Relaxed structures: Cmce Ga(111) on Cmcm NaAlF4(010)

3 cells of Ga(111) on 4 of NaAlF4(010), with [10-1] along [10-1]; the film is strained by +0.5% and −3.8% in the plane and +1.4% along its normal. The learned potential PET-MAD placed the film on the substrate, for up to three pairs of terminations. DFT then relaxed up to 6 Å on each side of the interface, with the rest of the substrate held and the rest of the film rigid, and the same atoms of each slab alone.

The interface (Al24F96Ga48Na24), relaxed in r2SCAN+rVV10:
192
Lattice="3.6063 5.2148 0 -10.819 5.2148 0 0 0 46.08" pbc="T T F"
F -0.002 0.036 6.919
F -3.607 2.583 6.929
F -0.001 2.583 6.929
Na -5.412 3.917 6.91
Na -1.806 3.917 6.91
Na 1.801 3.917 6.91
F -7.214 5.251 6.919
F -3.608 5.251 6.919
F -0.002 5.251 6.919
F -7.213 7.798 6.929
F -3.607 7.798 6.929
Na -5.412 9.132 6.91
Al 0 1.304 8.133
Al -7.213 6.519 8.133
Al -3.607 6.519 8.133
Al 0 6.519 8.133
F -1.804 1.302 8.228
F -9.017 6.516 8.228
F -5.41 6.516 8.228
F -1.804 6.516 8.228
F -3.609 2.602 9.44
F -0.002 2.602 9.44
F -7.213 5.211 9.432
F -3.607 5.211 9.432
F 0 5.211 9.432
F -7.215 7.816 9.44
F -3.609 7.816 9.44
F -7.213 10.426 9.432
F -5.409 3.912 10.642
F -1.803 3.912 10.642
F 1.803 3.912 10.642
F -5.409 9.127 10.642
Al -7.212 3.911 10.707
Al -3.606 3.911 10.707
Al 0.001 3.911 10.707
Al -7.212 9.126 10.707
F -3.606 2.666 11.97
F 0 2.666 11.97
F -7.213 5.156 11.97
F -3.606 5.156 11.97
F 0 5.156 11.97
F -7.213 7.881 11.97
F -3.606 7.881 11.97
F -7.213 10.371 11.97
Na -1.803 1.304 12.324
Na -9.016 6.519 12.324
Na -5.409 6.519 12.324
Na -1.803 6.519 12.324
Na -7.213 3.911 13.938
Na -3.606 3.911 13.938
Na 0 3.911 13.938
Na -7.213 9.126 13.938
F -1.803 2.549 14.292
F -9.016 5.274 14.292
F -5.41 5.274 14.292
F -1.803 5.274 14.292
F 1.803 5.274 14.292
F -9.016 7.764 14.292
F -5.41 7.764 14.292
F -1.803 7.764 14.292
Al -1.803 1.304 15.556
F 0 1.304 15.619
Al -9.016 6.519 15.556
F -7.213 6.519 15.619
Al -5.409 6.519 15.556
F -3.606 6.519 15.619
Al -1.803 6.519 15.556
F 0 6.519 15.619
F -5.41 2.607 16.822
F -1.803 2.607 16.822
F 1.803 2.607 16.822
F -9.016 5.215 16.822
F -5.409 5.215 16.822
F -1.803 5.215 16.822
F 1.803 5.215 16.822
F -5.41 7.822 16.822
F -7.213 3.911 18.026
F -3.606 3.911 18.026
F 0 3.911 18.026
F -7.213 9.126 18.026
Al -5.41 3.911 18.089
Al -1.803 3.911 18.089
Al 1.803 3.911 18.089
Al -5.41 9.126 18.089
F -5.41 2.666 19.353
F -1.803 2.666 19.353
F 1.803 2.666 19.353
F -9.016 5.156 19.353
F -5.41 5.156 19.353
F -1.803 5.156 19.353
F 1.803 5.156 19.353
F -5.41 7.881 19.353
Na 0 1.304 19.706
Na -7.213 6.519 19.706
Na -3.606 6.519 19.706
Na 0 6.519 19.706
Na -5.41 3.911 21.321
Na -1.803 3.911 21.321
Na 1.803 3.911 21.321
Na -5.41 9.126 21.321
F 0 0.059 21.675
F -3.606 2.549 21.675
F 0 2.549 21.675
F -7.213 5.274 21.675
F -3.606 5.274 21.675
F 0 5.274 21.675
F -7.213 7.764 21.675
F -3.606 7.764 21.675
Al 0.003 1.302 22.937
Al -7.213 6.517 22.939
Al -3.605 6.519 22.938
Al -0.001 6.517 22.937
F -1.801 1.162 23.009
F -5.41 6.379 23.008
F -9.015 6.662 23.004
F -1.801 6.66 23.005
F -3.434 2.598 24.207
F -0.166 2.598 24.208
F -10.648 5.207 24.198
F -7.392 5.21 24.195
F -3.43 5.205 24.186
F -0.157 5.206 24.194
F -7.05 7.808 24.221
F -3.773 7.824 24.196
F -5.407 3.931 25.084
F 1.81 3.909 25.099
Al -7.17 3.914 25.475
Al -3.643 3.917 25.471
Al 0.043 3.918 25.482
Al -7.246 9.121 25.486
F -1.797 3.9 25.673
F -5.411 9.116 25.684
Na -1.783 1.525 26.563
F -3.798 2.656 26.677
F 0.189 2.65 26.677
F -7.041 5.19 26.673
F -3.767 5.194 26.658
F 0.188 5.203 26.668
F 3.427 5.184 26.67
F -7.384 7.853 26.709
F -3.417 7.859 26.666
Na -9.033 6.309 26.771
Na -5.389 6.713 26.779
Na -1.8 6.332 26.899
Ga -5.12 4.242 29.378
Ga 0.744 5.932 29.5
Ga -7.554 7.733 29.489
Ga -1.474 2.86 29.733
Ga -7.549 3.696 29.816
Ga -3.874 6.395 29.829
Ga -6.243 9.881 29.781
Ga 0.839 1.996 29.973
Ga -1.634 5.402 30.098
Ga -3.978 2.601 30.827
Ga 2.075 4.342 30.796
Ga -6.354 6.013 30.786
Ga -2.004 3.682 32.24
Ga -10.385 5.462 32.228
Ga -4.409 7.189 32.242
Ga 1.714 2.477 32.691
Ga -6.72 4.202 32.679
Ga -0.709 5.932 32.715
Ga -4.494 3.345 33.281
Ga 1.537 5.084 33.26
Ga -6.888 6.81 33.264
Ga -0.77 2.133 33.747
Ga -5.598 9.088 33.748
Ga -3.205 5.608 33.765
Ga 1.166 3.201 35.25
Ga -7.249 4.939 35.25
Ga -1.238 6.678 35.25
Ga -3.468 3.72 35.678
Ga 2.543 5.458 35.678
Ga -5.872 7.196 35.678
Ga -1.249 2.894 36.357
Ga -3.654 6.37 36.357
Ga -6.058 9.847 36.357
Ga -5.96 3.405 36.677
Ga 0.05 5.143 36.677
Ga -8.365 6.881 36.677
Ga -1.576 1.016 38.132
Ga -3.98 4.493 38.132
Ga -6.385 7.969 38.132
Ga -0.229 3.561 38.968
Ga -8.643 5.3 38.968
Ga -2.633 7.038 38.968
Ga -6.411 4.324 39.164
Ga -0.4 6.062 39.164
Ga -8.815 7.801 39.164
Ga -2.589 2.971 39.425
Ga -4.993 6.447 39.425
Ga -7.398 9.924 39.425

The strained slab of Cmce Ga(111) alone (Ga48), relaxed in r2SCAN+rVV10:
48
Lattice="3.6063 5.2148 0 -10.819 5.2148 0 0 0 24" pbc="T T F"
Ga -7.582 7.824 6.695
Ga -3.762 6.288 7.649
Ga -6.232 9.814 7.572
Ga -5.314 4.297 7.658
Ga 0.917 5.846 7.682
Ga 1.035 1.904 7.805
Ga -1.304 2.784 7.762
Ga -4.028 8.791 7.755
Ga -1.498 5.332 7.87
Ga -6.379 6.482 8.534
Ga -3.821 2.661 8.669
Ga 2.31 4.09 8.712
Ga -10.295 5.514 10.07
Ga -4.313 7.302 10.101
Ga -1.916 3.814 10.161
Ga -6.623 4.341 10.419
Ga -0.602 6.03 10.552
Ga -9.033 7.69 10.663
Ga -4.415 3.461 11.118
Ga 1.637 5.147 11.051
Ga -6.739 6.898 11.12
Ga -0.689 2.217 11.604
Ga -3.087 5.751 11.601
Ga -5.455 9.215 11.609
Ga 1.282 3.365 13.093
Ga -7.133 5.103 13.093
Ga -1.122 6.841 13.093
Ga -3.352 3.883 13.521
Ga 2.659 5.622 13.521
Ga -5.756 7.36 13.521
Ga -1.133 3.058 14.199
Ga -9.548 4.796 14.199
Ga -3.538 6.534 14.199
Ga -5.844 3.569 14.519
Ga 0.166 5.307 14.519
Ga -8.248 7.045 14.519
Ga -1.46 1.18 15.975
Ga -3.864 4.657 15.975
Ga -6.269 8.133 15.975
Ga -0.113 3.725 16.811
Ga -8.527 5.463 16.811
Ga -2.517 7.202 16.811
Ga -6.295 4.488 17.006
Ga -0.284 6.226 17.006
Ga -8.699 7.965 17.006
Ga -2.473 3.135 17.267
Ga -4.878 6.611 17.267
Ga -7.282 10.088 17.267
